Relaxed structures: Fddd Sc2S3(111) on Fm-3m LiH(100)

1 cell of Sc2S3(111) on 9 of LiH(100), with [1-10] along [01-3]; the film is strained by +1.0% and −2.5% in the plane and +0.7% along its normal. The learned potential PET-MAD placed the film on the substrate, for up to three pairs of terminations. DFT then relaxed up to 6 Å on each side of the interface, with the rest of the substrate held and the rest of the film rigid, and the same atoms of each slab alone.

The interface (81 H, 81 Li, 48 S and 32 Sc atoms), relaxed in r2SCAN+rVV10:
242
Lattice="2.822 5.6441 0 -11.2882 2.822 0 0 0 56" pbc="T T F"
H -4.233 1.412 7.254
H -1.411 1.412 7.254
Li -8.467 2.821 7.317
Li -5.645 2.821 7.317
Li -2.823 2.821 7.317
Li -0.001 2.821 7.317
H -9.877 4.234 7.254
H -7.055 4.234 7.254
H -4.233 4.234 7.254
H -1.411 4.234 7.254
H 1.411 4.234 7.254
Li -8.467 5.643 7.317
Li -5.645 5.643 7.317
Li -2.823 5.643 7.317
Li -0.001 5.643 7.317
Li 2.821 5.643 7.317
H -7.055 7.056 7.254
H -4.233 7.056 7.254
H 0.001 0.001 9.24
Li -4.235 1.412 9.237
Li -1.413 1.412 9.237
H -8.465 2.823 9.24
H -5.643 2.823 9.24
H -2.821 2.823 9.24
H 0.001 2.823 9.24
Li -9.879 4.234 9.237
Li -7.057 4.234 9.237
Li -4.235 4.234 9.237
Li -1.413 4.234 9.237
Li 1.409 4.234 9.237
H -8.465 5.645 9.24
H -5.643 5.645 9.24
H -2.821 5.645 9.24
H 0.001 5.645 9.24
Li -7.057 7.056 9.237
Li -4.235 7.056 9.237
Li 0 0 11.219
H -4.233 1.411 11.219
H -1.411 1.411 11.219
Li -8.466 2.822 11.219
Li -5.644 2.822 11.219
Li -2.822 2.822 11.219
Li 0 2.822 11.219
H -9.877 4.233 11.219
H -7.055 4.233 11.219
H -4.233 4.233 11.219
H -1.411 4.233 11.219
H 1.411 4.233 11.219
Li -8.466 5.644 11.219
Li -5.644 5.644 11.219
Li -2.822 5.644 11.219
Li 0 5.644 11.219
H -7.055 7.055 11.219
H -4.233 7.055 11.219
H 0 0 13.214
Li -4.233 1.411 13.214
Li -1.411 1.411 13.214
H -8.466 2.822 13.214
H -5.644 2.822 13.214
H -2.822 2.822 13.214
H 0 2.822 13.214
Li -9.877 4.233 13.214
Li -7.055 4.233 13.214
Li -4.233 4.233 13.214
Li -1.411 4.233 13.214
Li 1.411 4.233 13.214
H -8.466 5.644 13.214
H -5.644 5.644 13.214
H -2.822 5.644 13.214
H 0 5.644 13.214
Li -7.055 7.055 13.214
Li -4.233 7.055 13.214
Li 0 0 15.21
H -4.233 1.411 15.21
H -1.411 1.411 15.21
Li -8.466 2.822 15.21
Li -5.644 2.822 15.21
Li -2.822 2.822 15.21
Li 0 2.822 15.21
H -9.877 4.233 15.21
H -7.055 4.233 15.21
H -4.233 4.233 15.21
H -1.411 4.233 15.21
H 1.411 4.233 15.21
Li -8.466 5.644 15.21
Li -5.644 5.644 15.21
Li -2.822 5.644 15.21
Li 0 5.644 15.21
H -7.055 7.055 15.21
H -4.233 7.055 15.21
H 0 0 17.205
Li -4.233 1.411 17.205
Li -1.411 1.411 17.205
H -8.466 2.822 17.205
H -5.644 2.822 17.205
H -2.822 2.822 17.205
H 0 2.822 17.205
Li -9.877 4.233 17.205
Li -7.055 4.233 17.205
Li -4.233 4.233 17.205
Li -1.411 4.233 17.205
Li 1.411 4.233 17.205
H -8.466 5.644 17.205
H -5.644 5.644 17.205
H -2.822 5.644 17.205
H 0 5.644 17.205
Li -7.055 7.055 17.205
Li -4.233 7.055 17.205
H -1.401 4.229 19.135
H -4.238 1.412 19.165
H -1.393 1.401 19.174
Li -11.263 2.826 19.19
Li -8.471 2.824 19.228
Li -5.663 2.832 19.198
Li -2.838 2.818 19.175
Li 0.002 2.796 19.172
H -9.87 4.234 19.216
H -7.072 4.243 19.214
H -4.248 4.237 19.173
H 1.431 4.227 19.174
Li -8.446 5.637 19.192
Li -5.657 5.657 19.221
Li -2.849 5.662 19.176
Li -0.001 5.661 19.157
H -7.069 7.061 19.219
H -4.254 7.07 19.191
Li -1.419 4.241 21.032
Li 1.411 4.236 21.032
Li -4.255 1.414 21.142
H -2.834 2.792 21.105
H 0.054 5.639 21.117
H -2.84 5.672 21.099
Li -1.429 1.387 21.171
H -5.657 2.819 21.174
H 0.046 2.824 21.154
Li -4.239 4.242 21.166
H -5.668 5.658 21.206
Li -4.256 7.05 21.224
H -8.493 2.847 21.259
Li -7.05 4.239 21.251
Li -9.868 4.259 21.253
H 2.802 5.627 21.272
H -8.508 5.685 21.301
Li -7.057 7.071 21.303
H -1.373 4.3 22.72
H -1.453 1.367 23.111
Li -5.625 2.813 23.128
Li -0.21 2.85 23.122
Li -2.842 2.85 23.122
H -4.206 4.199 23.052
Li -2.798 5.572 23.11
Li -0.12 5.683 23.122
H -4.246 1.405 23.199
H -7.035 4.229 23.205
H -4.201 7.049 23.186
Li 0.033 0.102 23.317
Li -8.364 5.59 23.318
Li -5.558 5.595 23.329
H -7.106 7.095 23.303
Li -8.398 2.794 23.364
H -9.94 4.381 23.383
H 1.229 4.313 24.088
S -1.614 3.883 25.149
Sc 0.619 3.937 25.994
S -4.903 5.222 25.958
S -7.853 3.287 26.421
Sc -2.599 5.144 26.918
S -8.234 6.856 26.865
S 0.144 1.917 27.397
Sc -5.62 3.411 27.517
Sc -5.727 6.908 27.672
S -0.115 5.48 27.816
Sc -8.748 4.762 28.289
S -3.166 3.321 28.458
S -3.333 6.87 28.677
Sc 2.309 5.527 28.802
Sc -0.672 3.449 29.318
S -6.32 4.925 29.285
S -9.402 2.748 29.698
S 1.718 3.473 30.203
Sc -3.939 4.947 30.29
S -1.146 1.424 30.761
S -1.539 4.929 31.213
Sc -10.057 4.26 31.706
S -4.421 2.872 31.757
S -4.581 6.403 32.255
Sc -2.022 2.907 32.689
S -7.696 4.343 32.757
Sc -2.169 6.452 33.17
S -7.818 7.899 33.224
S 0.418 2.919 33.629
Sc -5.236 4.377 33.654
S -2.606 0.927 34.187
Sc -8.242 2.291 34.16
S -2.834 4.411 34.59
Sc -8.481 5.863 34.645
Sc -0.167 0.938 35.125
S -5.78 2.328 35.058
S -6.069 5.906 35.559
Sc -3.42 2.41 36.108
S -9.054 3.794 36.057
S 2.176 4.559 36.6
S -1.032 2.424 37.056
Sc -6.727 7.399 37.549
S -1.091 6.011 37.6
S -4.074 3.898 38.098
Sc -1.515 0.402 38.532
S -7.188 1.838 38.601
Sc -1.662 3.947 39.013
S -7.31 5.393 39.067
Sc -4.728 1.871 39.497
S -10.362 3.236 39.472
S 0.724 4.066 40.031
Sc -4.912 5.43 40.003
S -2.327 1.905 40.433
Sc -7.973 3.357 40.489
S -2.451 5.467 40.901
Sc -8.126 6.899 40.968
S -5.561 3.4 41.402
S -5.724 6.933 41.901
Sc -0.09 5.549 41.951
S -8.604 4.875 42.444
S 2.298 5.562 42.899
S -0.584 3.515 43.436
Sc -6.223 4.851 43.403
S -3.571 1.409 43.962
Sc -9.469 6.355 44.318
S -3.842 4.868 44.392
Sc -1.176 1.461 44.819
S -6.834 2.944 45.04
S -7.016 6.453 45.275
Sc -1.401 5.042 45.36
S -10.017 4.311 45.727
Sc -4.459 2.898 46.024
Sc -4.538 6.372 46.181
S 1.045 5.035 46.271
S -1.881 2.925 46.788
Sc -7.571 4.626 46.865
S -2.286 6.482 47.211
Sc 0.563 2.967 47.532
S -5.259 4.575 47.731
S -8.865 5.251 48.838

The strained slab of Fddd Sc2S3(111) alone (48 S and 32 Sc atoms), relaxed in r2SCAN+rVV10:
80
Lattice="2.822 5.6441 0 -11.2882 2.822 0 0 0 38.4" pbc="T T F"
S -1.321 4.517 7.195
S -4.917 5.217 8.293
Sc 0.553 3.998 8.492
S -7.889 3.32 8.817
Sc -2.601 5.155 9.156
S -8.288 6.882 9.236
S 0.071 1.943 9.763
Sc -5.632 3.427 9.847
Sc -5.719 6.902 9.998
S -0.156 5.473 10.303
Sc -8.764 4.76 10.665
S -3.16 3.338 10.757
S -3.325 6.85 10.978
Sc 2.289 5.513 11.214
S -6.328 4.935 11.636
Sc -0.714 3.44 11.714
S -9.423 2.748 12.061
S 1.7 3.459 12.593
Sc -3.952 4.949 12.629
S -1.173 1.408 13.153
S -1.561 4.924 13.582
S -4.443 2.867 14.126
Sc -10.079 4.255 14.075
S -4.603 6.398 14.623
Sc -2.044 2.902 15.058
S -7.718 4.338 15.126
Sc -2.191 6.447 15.538
S -7.84 7.893 15.593
S 0.396 2.914 15.998
Sc -5.258 4.371 16.023
Sc -8.264 2.286 16.529
S -2.628 0.922 16.556
S -2.856 4.405 16.959
Sc -8.503 5.858 17.014
S -5.802 2.323 17.427
Sc -0.189 0.933 17.494
S -6.09 5.901 17.928
S -9.076 3.789 18.426
Sc -3.442 2.405 18.477
S 2.154 4.553 18.969
S -1.054 2.419 19.425
Sc -6.749 7.393 19.918
S -1.113 6.005 19.969
S -4.096 3.893 20.467
Sc -1.537 0.396 20.901
S -7.21 1.832 20.97
Sc -1.684 3.941 21.382
S -7.332 5.388 21.436
S -10.384 3.231 21.841
Sc -4.75 1.866 21.866
S 0.702 4.061 22.399
Sc -4.934 5.425 22.372
S -2.348 1.9 22.802
Sc -7.995 3.352 22.858
S -2.473 5.461 23.27
Sc -8.148 6.893 23.337
S -5.583 3.395 23.771
Sc -0.112 5.544 24.32
S -5.746 6.927 24.269
S -8.626 4.87 24.812
S 2.276 5.557 25.268
S -0.606 3.51 25.805
Sc -6.245 4.846 25.772
S -3.593 1.404 26.331
Sc -9.491 6.35 26.687
S -3.864 4.863 26.761
Sc -1.198 1.455 27.188
S -6.856 2.939 27.409
S -7.037 6.448 27.644
Sc -1.422 5.037 27.729
S -10.039 4.306 28.096
Sc -4.481 2.893 28.392
Sc -4.56 6.367 28.549
S 1.023 5.03 28.64
S -1.903 2.92 29.157
Sc -7.593 4.62 29.234
S -2.308 6.477 29.58
Sc 0.541 2.962 29.901
S -5.281 4.57 30.1
S -8.887 5.246 31.207
